Relaxed structures from a DFT study of these cases:
- interstitial La in LaSi2 (I41/amd)
- Si on La's site in LaSi2 (I41/amd)
- La on Si's site in LaSi2 (I41/amd)
- Si vacancy in LaSi2 (I41/amd)
- La vacancy in LaSi2 (I41/amd)
- La on Si's site paired with interstitial Si in LaSi2 (I41/amd)

They can include metastable forms and reference structures, such as a clean host or a free molecule. Learned potentials proposed many of the starting structures, and made any amorphous part.

A periodic cell (La33Si63), relaxed in r2SCAN:
96
Lattice="8.7528 -8.7528 0 -8.7528 -8.7528 0 0 0 -13.6957" pbc="T T T"
La 2.17 -15.325 -13.673
La 2.218 -10.961 -13.686
La -2.188 -6.628 -13.677
La 2.207 -6.573 -13.673
La 2.159 -2.208 -13.685
La -2.189 -11.06 -13.437
Si 0.015 -13.136 -12.512
Si -4.412 -8.767 -12.467
Si 0.036 -8.767 -12.467
Si 4.385 -8.75 -12.521
Si 8.744 -8.75 -12.521
Si -4.371 -4.399 -12.531
Si -0.005 -4.399 -12.531
Si 4.362 -4.383 -12.512
Si 4.394 -10.949 -11.463
Si -0.017 -2.196 -11.463
Si -0.01 -15.314 -11.428
Si -4.436 -10.945 -11.398
Si 0.06 -10.945 -11.398
Si -4.382 -6.579 -11.448
Si 0.006 -6.578 -11.448
Si 4.387 -6.561 -11.428
La 2.198 -13.126 -10.273
La -2.188 -8.77 -10.261
La 6.565 -8.742 -10.275
La -2.188 -4.367 -10.313
La 2.178 -4.374 -10.273
La -2.188 -13.137 -10.241
La -6.598 -8.746 -10.248
La 2.222 -8.746 -10.248
Si -0.009 -15.299 -9.092
Si -4.386 -10.95 -9.068
Si 0.01 -10.95 -9.068
Si 4.386 -10.933 -9.13
Si -4.403 -6.558 -9.125
Si 0.027 -6.558 -9.125
Si 4.386 -6.546 -9.092
Si -0.01 -2.18 -9.13
Si -2.188 -6.542 -8.136
Si -2.188 -15.304 -8.001
Si 2.169 -15.296 -8.026
Si -2.188 -10.95 -7.976
Si 2.209 -10.941 -8.036
Si 6.565 -10.939 -8.032
Si 2.208 -6.544 -8.026
Si 2.168 -2.189 -8.036
La 4.385 -13.108 -6.893
La -4.404 -8.737 -6.891
La 0.028 -8.737 -6.89
La 4.4 -8.747 -6.86
La 8.729 -8.747 -6.86
La -0.008 -4.355 -6.893
La -4.383 -13.116 -6.825
La 0.007 -13.116 -6.825
Si -2.188 -6.424 -5.834
Si -2.188 -15.285 -5.664
Si 2.28 -10.947 -5.712
Si 6.565 -10.933 -5.695
Si -6.572 -6.573 -5.694
Si 2.196 -6.573 -5.694
Si 2.097 -2.194 -5.712
Si -2.188 -10.835 -5.599
Si -2.189 -8.477 -4.844
Si 2.262 -13.161 -4.605
Si -2.188 -13.085 -4.572
Si -6.596 -8.751 -4.614
Si 2.219 -8.751 -4.614
Si 6.565 -8.741 -4.6
Si -2.188 -4.351 -4.617
Si 2.114 -4.408 -4.605
La -4.676 -11.069 -3.481
La 0.3 -11.069 -3.482
La -4.396 -6.577 -3.467
La 0.02 -6.577 -3.467
La -0.001 -15.304 -3.418
La 4.409 -10.959 -3.422
La 4.377 -6.551 -3.418
La -0.033 -2.206 -3.422
La -2.188 -9.716 -2.422
Si 2.245 -13.176 -2.254
Si -6.612 -8.759 -2.269
Si 2.237 -8.759 -2.269
Si 6.565 -8.735 -2.263
Si -2.188 -4.48 -2.271
Si 2.132 -4.424 -2.254
Si -2.188 -13.002 -2.223
Si -0.001 -17.502 -1.158
Si 0.034 -13.141 -1.158
Si 4.378 -8.749 -1.158
Si -4.348 -4.406 -1.168
Si -0.028 -4.406 -1.168
Si 4.343 -4.388 -1.158
Si -4.477 -8.691 -1.111
Si 0.101 -8.691 -1.111
La -2.188 -15.303 -0.005
La -2.188 -2.197 -0.025

A periodic cell (La31Si65), relaxed in r2SCAN:
96
Lattice="8.7528 -8.7528 0 -8.7528 -8.7528 0 0 0 -13.6957" pbc="T T T"
La 2.19 -10.944 -13.694
La -2.187 -6.559 -13.694
La -2.187 -2.201 -13.693
La 2.189 -2.192 -13.694
Si -2.187 -12.041 -13.504
Si -4.35 -13.111 -12.542
Si -0.023 -13.111 -12.542
Si -8.75 -8.752 -12.532
Si -4.37 -8.768 -12.529
Si -0.003 -8.768 -12.529
Si 4.376 -8.752 -12.532
Si -4.39 -4.389 -12.519
Si 0.016 -4.389 -12.518
Si 0.006 -15.302 -11.449
Si -4.319 -10.918 -11.435
Si -0.054 -10.918 -11.435
Si 4.37 -10.944 -11.444
Si -4.384 -6.586 -11.442
Si 0.01 -6.586 -11.442
Si 4.373 -6.55 -11.449
Si 0.01 -2.191 -11.444
La -2.186 -13.093 -10.288
La 2.173 -13.116 -10.266
La -2.186 -8.766 -10.301
La 6.566 -8.752 -10.285
La -6.574 -8.746 -10.268
La 2.201 -8.746 -10.268
La -2.187 -4.378 -10.275
La 2.206 -4.363 -10.266
Si -0.002 -15.312 -9.108
Si -4.401 -10.926 -9.104
Si 0.028 -10.926 -9.104
Si 4.38 -10.938 -9.102
Si -4.383 -6.562 -9.106
Si 0.01 -6.562 -9.106
Si 4.381 -6.559 -9.107
Si -0.001 -2.186 -9.102
Si 2.183 -15.313 -8.019
Si -6.569 -10.929 -7.995
Si -2.186 -10.927 -8.017
Si 2.196 -10.929 -7.995
Si 6.566 -10.935 -8.019
Si -2.187 -6.569 -8.031
Si 2.196 -6.56 -8.019
Si 6.566 -6.565 -8.041
La -4.366 -13.122 -6.849
La -0.007 -13.122 -6.848
La 4.379 -13.125 -6.85
La -4.376 -8.751 -6.839
La 0.003 -8.751 -6.839
La 4.383 -8.748 -6.845
La 8.749 -8.748 -6.845
La 0 -4.372 -6.85
Si -2.186 -15.303 -5.702
Si 2.187 -15.315 -5.679
Si -2.187 -10.951 -5.673
Si -6.556 -10.936 -5.659
Si 2.183 -10.937 -5.659
Si 6.566 -10.937 -5.678
Si -2.187 -6.562 -5.693
Si 2.192 -6.562 -5.679
Si -2.187 -13.144 -4.567
Si 2.193 -13.132 -4.6
Si -6.565 -8.748 -4.581
Si -2.187 -8.744 -4.574
Si 2.192 -8.748 -4.581
Si 6.566 -8.746 -4.595
Si -2.187 -4.373 -4.594
Si 2.186 -4.379 -4.6
La -0.014 -15.312 -3.427
La -4.351 -10.959 -3.387
La -0.023 -10.959 -3.387
La 4.379 -10.943 -3.422
La -4.367 -6.563 -3.427
La -0.006 -6.563 -3.427
La 4.394 -6.559 -3.427
La 0 -2.191 -3.422
Si 2.204 -13.136 -2.263
Si 6.566 -8.77 -2.257
Si -2.187 -4.386 -2.253
Si 2.175 -4.383 -2.264
Si -2.188 -13.077 -2.167
Si -2.187 -8.823 -2.244
Si -6.534 -8.748 -2.247
Si 2.161 -8.748 -2.247
Si 0.043 -13.163 -1.184
Si -8.739 -8.756 -1.174
Si -4.345 -8.766 -1.158
Si -0.028 -8.765 -1.158
Si 4.365 -8.755 -1.174
Si -4.375 -4.379 -1.162
Si 0.002 -4.379 -1.162
Si 4.335 -4.411 -1.184
La 2.184 -15.314 -0.001
La 2.196 -6.561 -0.001
La 6.566 -6.595 -0.004

A periodic cell (La33Si64), relaxed in r2SCAN:
97
Lattice="8.7528 -8.7528 0 -8.7528 -8.7528 0 0 0 -13.6957" pbc="T T T"
Si 4.365 -13.126 -12.535
Si -4.298 -13.032 -12.5
Si -0.081 -13.033 -12.5
Si -8.743 -8.755 -12.536
Si -4.297 -8.85 -12.5
Si -0.081 -8.848 -12.5
Si 4.365 -8.755 -12.535
Si 0.01 -4.373 -12.536
Si 0.023 -15.32 -11.436
Si -4.989 -10.941 -11.431
Si 0.604 -10.94 -11.432
Si 4.407 -10.941 -11.447
Si -4.4 -6.562 -11.436
Si 0.023 -6.561 -11.436
Si 4.353 -6.567 -11.436
Si -0.032 -2.188 -11.448
La -2.194 -10.941 -11.316
La 2.232 -13.176 -10.252
La 6.564 -8.799 -10.269
La -6.61 -8.705 -10.252
La 2.232 -8.705 -10.252
La 2.143 -4.424 -10.252
La -2.189 -4.329 -10.269
La -2.189 -13.616 -10.109
La -2.188 -8.266 -10.108
Si 0.028 -15.402 -9.071
Si -4.431 -10.941 -9.121
Si 0.053 -10.94 -9.121
Si 4.366 -10.941 -9.108
Si 4.347 -6.649 -9.07
Si -4.405 -6.48 -9.071
Si 0.028 -6.479 -9.07
Si 0.011 -2.188 -9.108
Si -2.19 -10.941 -8.158
Si 2.194 -10.94 -8.005
Si -6.565 -6.564 -7.978
Si 2.188 -6.564 -7.978
Si -2.188 -2.188 -8.01
Si 2.183 -2.188 -8.005
Si 6.565 -6.731 -7.945
Si -2.188 -6.398 -7.945
La 0.002 -13.142 -6.87
La -4.379 -8.74 -6.87
La 0.002 -8.74 -6.869
La 4.374 -4.389 -6.87
La 4.369 -13.091 -6.815
La 4.369 -8.79 -6.815
La 0.007 -4.338 -6.815
La 0.007 -0.038 -6.815
Si -2.188 -10.941 -5.76
Si -6.541 -10.941 -5.672
Si 2.164 -10.941 -5.673
Si -6.565 -6.564 -5.657
Si 2.188 -6.565 -5.657
Si -2.188 -2.188 -5.671
Si 6.565 -6.593 -5.639
Si -2.188 -6.535 -5.638
Si -2.188 -13.131 -4.655
Si -2.188 -8.751 -4.655
Si 2.165 -13.128 -4.598
Si -6.542 -8.753 -4.598
Si 2.165 -8.754 -4.598
Si 6.564 -8.77 -4.567
Si -2.188 -4.359 -4.567
Si 2.211 -4.376 -4.598
La -4.365 -10.941 -3.47
La -0.011 -10.941 -3.469
La 0.005 -15.337 -3.426
La 4.369 -10.941 -3.417
La 4.371 -6.585 -3.426
La -4.382 -6.544 -3.426
La 0.005 -6.544 -3.426
La 0.007 -2.188 -3.418
Si -2.189 -13.239 -2.335
Si 2.177 -13.147 -2.268
Si -6.554 -8.734 -2.269
Si 2.177 -8.734 -2.268
Si -2.189 -8.643 -2.335
Si 2.198 -4.394 -2.269
Si 6.564 -8.766 -2.24
Si -2.189 -4.363 -2.24
Si -0.002 -17.496 -1.177
Si 0.005 -13.143 -1.178
Si -4.382 -8.739 -1.179
Si 0.005 -8.739 -1.178
Si 4.378 -8.743 -1.177
Si -4.375 -4.386 -1.177
Si -0.002 -4.386 -1.177
Si 4.37 -4.39 -1.179
La -2.188 -10.941 -0.51
La 2.281 -10.941 -0.093
La 2.093 -2.188 -0.095
La -6.564 -6.565 -0.003
La 2.188 -6.564 -0.003
La 6.564 -6.582 -0.012
La -2.188 -6.547 -0.012
La -2.189 -2.188 -0.004

A periodic cell (La32Si65), relaxed in r2SCAN:
97
Lattice="8.7528 -8.7528 0 -8.7528 -8.7528 0 0 0 -13.6957" pbc="T T T"
La -2.189 -10.942 -13.679
La 6.564 -6.612 -13.693
La -2.188 -6.519 -13.693
La -2.188 -2.189 -13.694
Si 4.359 -13.085 -12.551
Si 4.359 -8.799 -12.551
Si 0.017 -4.332 -12.551
Si 0.017 -0.046 -12.551
Si 0.01 -13.215 -12.536
Si -4.387 -8.668 -12.536
Si 0.01 -8.668 -12.536
Si 4.366 -4.462 -12.536
Si -4.434 -10.941 -11.493
Si 0.057 -10.941 -11.493
Si 0.056 -15.416 -11.443
Si 4.34 -10.942 -11.43
Si 4.319 -6.663 -11.443
Si -4.433 -6.467 -11.443
Si 0.056 -6.467 -11.443
Si 0.036 -2.189 -11.43
Si -2.189 -10.942 -10.716
La -2.188 -13.613 -10.26
La 2.172 -13.133 -10.277
La -6.549 -8.751 -10.277
La 2.172 -8.751 -10.277
La 6.564 -8.819 -10.274
La -2.188 -8.271 -10.261
La 2.204 -4.38 -10.277
La -2.188 -4.312 -10.274
Si 0.038 -15.411 -9.084
Si -4.421 -10.942 -9.118
Si 0.044 -10.942 -9.118
Si 4.353 -10.942 -9.091
Si 4.338 -6.658 -9.084
Si -4.415 -6.473 -9.084
Si 0.038 -6.473 -9.084
Si 0.022 -2.189 -9.091
Si -2.189 -10.942 -8.164
Si -6.553 -10.942 -8.01
Si 2.176 -10.942 -8.01
Si -6.565 -6.565 -8
Si 2.188 -6.565 -8
Si -2.188 -2.189 -8.013
Si 6.564 -6.694 -7.936
Si -2.189 -6.437 -7.936
La -4.343 -13.135 -6.869
La -0.034 -13.135 -6.869
La -4.343 -8.749 -6.869
La -0.034 -8.749 -6.869
La 4.364 -13.1 -6.818
La 4.364 -8.784 -6.818
La 0.012 -4.347 -6.818
La 0.012 -0.031 -6.818
Si -6.532 -10.942 -5.674
Si -2.188 -10.942 -5.714
Si 2.155 -10.942 -5.674
Si -6.565 -6.565 -5.669
Si 2.188 -6.565 -5.669
Si -2.188 -2.189 -5.675
Si -2.188 -6.552 -5.628
Si 6.564 -6.579 -5.628
Si -2.188 -13.113 -4.586
Si 2.157 -13.129 -4.598
Si -6.534 -8.754 -4.598
Si -2.188 -8.77 -4.586
Si 2.157 -8.754 -4.598
Si 6.564 -8.767 -4.567
Si -2.188 -4.364 -4.567
Si 2.219 -4.377 -4.598
La 0.006 -15.329 -3.423
La -4.352 -10.942 -3.419
La -0.025 -10.942 -3.419
La 4.36 -10.942 -3.431
La -4.383 -6.555 -3.423
La 0.006 -6.555 -3.423
La 4.37 -6.576 -3.423
La 0.016 -2.189 -3.431
Si 2.171 -13.129 -2.269
Si -6.548 -8.755 -2.268
Si 2.171 -8.755 -2.268
Si 2.205 -4.376 -2.269
Si -2.189 -13.159 -2.248
Si 6.564 -8.771 -2.24
Si -2.188 -8.724 -2.248
Si -2.188 -4.359 -2.241
Si -0.007 -13.145 -1.172
Si 4.361 -13.115 -1.188
Si 4.361 -8.768 -1.188
Si -4.37 -8.738 -1.172
Si -0.007 -8.739 -1.172
Si 0.015 -4.362 -1.188
Si 4.383 -4.393 -1.172
Si 0.015 -0.016 -1.188
La -6.531 -10.942 -0.014
La 2.154 -10.942 -0.014
La -6.565 -6.565 -0.028
La 2.188 -6.565 -0.028
